Relaxed crystal structures

EuPdTl2 (Cmcm), relaxed in r2SCAN:
{"group": "Cmcm", "cell": {"a": 4.477, "b": 10.863, "c": 8.2}, "sites": [["Eu", "4c", 0, 0.0676, 0.25], ["Pd", "4c", 0, 0.7827, 0.25], ["Tl", "8f", 0, 0.356, 0.0503]]}

CaEuPt2 (Cmcm), relaxed in r2SCAN:
{"group": "Cmcm", "cell": {"a": 3.943, "b": 13.935, "c": 6.886}, "sites": [["Eu", "4c", 0, 0.0373, 0.25], ["Ca", "4c", 0, 0.7677, 0.25], ["Pt", "8f", 0, 0.3963, 0.0493]]}

SrEuPt2 (Cmcm), relaxed in r2SCAN:
{"group": "Cmcm", "cell": {"a": 4.141, "b": 13.782, "c": 7.063}, "sites": [["Sr", "4c", 0, 0.0407, 0.25], ["Eu", "4c", 0, 0.77, 0.25], ["Pt", "8f", 0, 0.3947, 0.0518]]}

Eu2PtBi (Cmcm), relaxed in r2SCAN:
{"group": "Cmcm", "cell": {"a": 4.291, "b": 14.978, "c": 7.312}, "sites": [["Bi", "4c", 0, 0.0035, 0.25], ["Pt", "4c", 0, 0.7944, 0.25], ["Eu", "8f", 0, 0.3633, 0.0015]]}

EuPd2Al (Cmcm), relaxed in r2SCAN:
{"group": "Cmcm", "cell": {"a": 4.108, "b": 11.222, "c": 6.973}, "sites": [["Eu", "4c", 0, 0.0701, 0.25], ["Al", "4c", 0, 0.792, 0.25], ["Pd", "8f", 0, 0.338, 0.0516]]}
